Relaxed structures: P63/mmc Be(10-10) on C2/c Ta2O5(110)

9 cells of Be(10-10) on 2 of Ta2O5(110), with [1-210] along [1-10]; the film is strained by +1.8% and −0.9% in the plane and −0.1% along its normal. The learned potential PET-MAD placed the film on the substrate, for up to three pairs of terminations. DFT then relaxed up to 6 Å on each side of the interface, with the rest of the substrate held and the rest of the film rigid, and the same atoms of each slab alone.

The interface (Be108O80Ta32), relaxed in r2SCAN+rVV10:
220
Lattice="-1.585 6.6548 0 -11.0218 0 0 0 0 43.2" pbc="T T F"
O -9.957 6.513 7.008
O -4.446 6.513 7.008
O -8.931 3.45 7.142
O -3.42 3.45 7.142
Ta -8.878 1.623 7.655
Ta -3.367 1.623 7.655
O -11.392 3.926 8.062
O -5.881 3.926 8.062
O -10.588 1.407 8.162
O -5.077 1.407 8.162
Ta -9.732 5.003 8.251
Ta -4.222 5.003 8.251
O -7.684 1.763 9.019
O -2.173 1.763 9.019
O -8.17 5.627 9.099
O -2.66 5.627 9.099
Ta -11.549 2.69 9.484
Ta -6.038 2.69 9.484
O -10.886 5.959 9.575
O -5.375 5.959 9.575
O -9.727 3.523 9.911
O -4.217 3.523 9.911
O -7.01 3.858 10.645
O -1.5 3.858 10.645
Ta -12.444 6.007 10.619
Ta -6.933 6.007 10.619
O -11.137 1.186 10.722
O -5.626 1.186 10.722
O -8.46 1.565 11.642
O -2.949 1.565 11.642
Ta -8.825 3.437 11.689
Ta -3.314 3.437 11.689
O -8.717 5.546 11.741
O -3.206 5.546 11.741
O -11.486 5.787 12.421
O -5.976 5.787 12.421
O -10.363 3.413 12.681
O -4.852 3.413 12.681
Ta -8.113 0.199 12.906
Ta -2.603 0.199 12.906
O -7.607 3.611 13.19
O -2.096 3.611 13.19
O -6.585 0.906 13.659
O -1.074 0.906 13.659
Ta -11.589 4.319 13.942
Ta -6.078 4.319 13.942
O -9.34 1.105 14.168
O -3.829 1.105 14.168
O -9.801 5.385 14.428
O -4.29 5.385 14.428
O -7.046 5.638 15.076
O -1.535 5.638 15.076
Ta -10.869 1.094 15.2
Ta -5.358 1.094 15.2
O -11.229 2.971 15.249
O -5.718 2.971 15.249
O -8.474 3.305 16.106
O -2.963 3.305 16.106
Ta -8.834 5.182 16.155
Ta -3.323 5.182 16.155
O -7.146 0.638 16.28
O -1.635 0.638 16.28
O -9.902 0.891 16.928
O -4.391 0.891 16.928
O -10.363 5.171 17.188
O -4.852 5.171 17.188
Ta -8.113 1.957 17.413
Ta -2.603 1.957 17.413
O -7.607 5.37 17.697
O -2.096 5.37 17.697
O -6.585 2.665 18.166
O -1.074 2.665 18.166
Ta -11.589 6.077 18.449
Ta -6.078 6.077 18.449
O -9.34 2.863 18.675
O -3.829 2.863 18.675
O -8.216 0.489 18.935
O -2.705 0.489 18.935
O -10.959 0.74 19.574
O -5.491 0.736 19.604
Ta -10.863 2.845 19.723
Ta -5.371 2.879 19.668
O -11.2 4.721 19.746
O -5.767 4.742 19.757
O -2.978 5.053 20.515
Ta -1.743 0.219 20.624
Ta -7.193 0.218 20.73
O -1.622 2.398 20.682
O -7.186 2.461 20.877
O -8.543 5.025 20.972
O -4.451 2.817 21.39
O -9.918 2.663 21.538
O -3.329 0.256 21.638
O -8.769 0.249 21.749
Ta -2.455 3.701 21.891
O -0.545 0.468 22.113
O -6.031 0.635 22.218
Ta -8.143 3.505 22.154
O -11.87 4.355 22.532
Ta -4.381 1.391 22.828
O -6.653 4.418 22.864
Ta -10.039 1 22.979
O -2.68 2.325 23.147
O -3.533 4.885 23.145
O -8.348 2.142 23.664
O -9.095 4.573 23.94
Ta -5.152 4.79 23.957
O -11.064 2.276 24.089
O -4.082 0.1 24.243
O -4.978 2.799 24.184
Ta -10.956 4.291 24.247
O -11.774 6.214 24.252
Be -8.115 2.149 25.321
Be -0.515 1.833 25.59
Be -8.675 4.553 25.55
Be -12.409 5.948 25.745
Be -3.929 0.546 25.776
Be -4.656 2.953 25.773
Be -7.556 0.033 26.123
Be -1.087 3.812 26.277
Be -5.064 5.102 26.329
Be -1.942 0.059 26.538
Be -6.63 3.686 26.545
Be -3.076 4.459 26.541
Be -6.145 1.498 26.6
Be -2.531 2.202 26.55
Be -10.041 3.047 26.633
Be -7.157 5.904 26.612
Be -9.454 0.909 26.674
Be -10.55 5.207 26.704
Be -0.234 0.398 27.818
Be -4.298 1.859 27.78
Be -8.313 3.336 27.846
Be -0.783 2.576 27.921
Be -5.36 6.349 27.908
Be -7.782 1.152 28.012
Be -4.806 4.015 27.998
Be -1.329 4.887 28.013
Be -8.831 5.529 27.96
Be -5.804 0.385 28.529
Be -2.265 1.129 28.526
Be -6.32 2.594 28.541
Be -2.779 3.321 28.507
Be -6.824 4.812 28.514
Be -3.348 5.583 28.499
Be -10.837 6.35 28.533
Be -9.79 1.901 28.558
Be -10.339 4.088 28.559
Be -4.026 0.764 29.842
Be -7.521 0.016 29.919
Be -0.527 1.505 29.866
Be -8.05 2.252 29.908
Be -4.554 2.97 29.855
Be -1.062 3.715 29.906
Be -8.576 4.452 29.885
Be -5.083 5.204 29.89
Be -1.589 5.95 29.863
Be -2.014 0.023 30.51
Be -9.537 0.763 30.51
Be -6.04 1.502 30.51
Be -2.542 2.241 30.51
Be -10.066 2.981 30.51
Be -6.568 3.72 30.51
Be -3.07 4.46 30.51
Be -10.594 5.199 30.51
Be -7.096 5.939 30.51
Be -0.265 0.393 31.823
Be -7.789 1.132 31.823
Be -4.291 1.871 31.823
Be -0.793 2.611 31.823
Be -8.317 3.35 31.823
Be -4.82 4.09 31.823
Be -1.322 4.829 31.823
Be -8.846 5.569 31.823
Be -5.348 6.308 31.823
Be -5.776 0.393 32.424
Be -2.278 1.133 32.424
Be -9.802 1.872 32.424
Be -6.304 2.612 32.424
Be -2.806 3.351 32.424
Be -10.33 4.091 32.424
Be -6.833 4.83 32.424
Be -3.335 5.569 32.424
Be -10.859 6.309 32.424
Be -7.524 0.025 33.764
Be -4.026 0.765 33.764
Be -0.528 1.504 33.764
Be -8.053 2.244 33.764
Be -4.555 2.983 33.764
Be -1.057 3.722 33.764
Be -8.581 4.462 33.764
Be -5.083 5.201 33.764
Be -1.585 5.941 33.764
Be -2.014 0.029 34.347
Be -9.538 0.768 34.347
Be -6.04 1.508 34.347
Be -2.542 2.247 34.347
Be -10.066 2.986 34.347
Be -6.568 3.726 34.347
Be -3.07 4.465 34.347
Be -10.594 5.205 34.347
Be -7.096 5.944 34.347
Be -0.264 0.396 35.712
Be -7.788 1.136 35.712
Be -4.29 1.875 35.712
Be -0.792 2.614 35.712
Be -8.316 3.354 35.712
Be -4.819 4.093 35.712
Be -1.321 4.833 35.712
Be -8.845 5.572 35.712
Be -5.347 6.312 35.712
Be -5.777 0.398 36.247
Be -2.279 1.137 36.247
Be -9.803 1.876 36.247
Be -6.305 2.616 36.247
Be -2.807 3.355 36.247
Be -10.331 4.095 36.247
Be -6.833 4.834 36.247
Be -3.336 5.574 36.247
Be -10.86 6.313 36.247

The strained slab of P63/mmc Be(10-10) alone (Be108), relaxed in r2SCAN+rVV10:
108
Lattice="-1.585 6.6548 0 -11.0218 0 0 0 0 24" pbc="T T F"
Be -7.54 0.027 6.938
Be -4.043 0.766 6.938
Be -0.545 1.506 6.938
Be -8.069 2.245 6.938
Be -4.571 2.985 6.938
Be -1.073 3.724 6.938
Be -8.597 4.463 6.938
Be -5.099 5.203 6.938
Be -1.601 5.943 6.938
Be -2.029 0.027 7.43
Be -9.553 0.767 7.43
Be -6.056 1.506 7.43
Be -2.558 2.246 7.43
Be -10.082 2.985 7.43
Be -6.584 3.724 7.43
Be -3.086 4.464 7.43
Be -10.61 5.203 7.43
Be -7.112 5.942 7.43
Be -0.281 0.398 8.821
Be -7.805 1.137 8.821
Be -4.307 1.876 8.821
Be -0.809 2.616 8.821
Be -8.333 3.355 8.821
Be -4.835 4.095 8.821
Be -1.337 4.834 8.821
Be -8.861 5.574 8.821
Be -5.364 6.313 8.821
Be -5.792 0.398 9.368
Be -2.294 1.138 9.368
Be -9.818 1.877 9.368
Be -6.32 2.616 9.368
Be -2.822 3.356 9.368
Be -10.346 4.095 9.368
Be -6.848 4.835 9.368
Be -3.351 5.574 9.368
Be -10.875 6.314 9.368
Be -7.541 0.029 10.74
Be -4.043 0.768 10.74
Be -0.545 1.508 10.74
Be -8.069 2.247 10.74
Be -4.571 2.986 10.74
Be -1.074 3.726 10.74
Be -8.598 4.465 10.74
Be -5.1 5.205 10.74
Be -1.602 5.944 10.74
Be -2.03 0.029 11.345
Be -9.554 0.769 11.345
Be -6.056 1.508 11.345
Be -2.558 2.247 11.345
Be -10.082 2.987 11.345
Be -6.585 3.726 11.345
Be -3.087 4.466 11.345
Be -10.611 5.205 11.345
Be -7.113 5.945 11.345
Be -0.282 0.399 12.658
Be -7.806 1.138 12.658
Be -4.308 1.877 12.658
Be -0.81 2.617 12.658
Be -8.334 3.356 12.658
Be -4.836 4.096 12.658
Be -1.338 4.835 12.658
Be -8.862 5.574 12.658
Be -5.365 6.314 12.658
Be -5.793 0.4 13.259
Be -2.295 1.139 13.259
Be -9.819 1.878 13.259
Be -6.321 2.618 13.259
Be -2.823 3.357 13.259
Be -10.347 4.097 13.259
Be -6.849 4.836 13.259
Be -3.351 5.575 13.259
Be -10.875 6.315 13.259
Be -7.541 0.031 14.599
Be -4.043 0.771 14.599
Be -0.545 1.51 14.599
Be -8.069 2.25 14.599
Be -4.571 2.989 14.599
Be -1.073 3.728 14.599
Be -8.597 4.468 14.599
Be -5.1 5.207 14.599
Be -1.602 5.947 14.599
Be -2.03 0.035 15.182
Be -9.554 0.774 15.182
Be -6.056 1.513 15.182
Be -2.559 2.253 15.182
Be -10.083 2.992 15.182
Be -6.585 3.732 15.182
Be -3.087 4.471 15.182
Be -10.611 5.211 15.182
Be -7.113 5.95 15.182
Be -0.281 0.402 16.547
Be -7.805 1.142 16.547
Be -4.307 1.881 16.547
Be -0.809 2.62 16.547
Be -8.333 3.36 16.547
Be -4.835 4.099 16.547
Be -1.338 4.839 16.547
Be -8.861 5.578 16.547
Be -5.364 6.318 16.547
Be -5.793 0.404 17.081
Be -2.296 1.143 17.081
Be -9.82 1.882 17.081
Be -6.322 2.622 17.081
Be -2.824 3.361 17.081
Be -10.348 4.101 17.081
Be -6.85 4.84 17.081
Be -3.352 5.58 17.081
Be -10.876 6.319 17.081
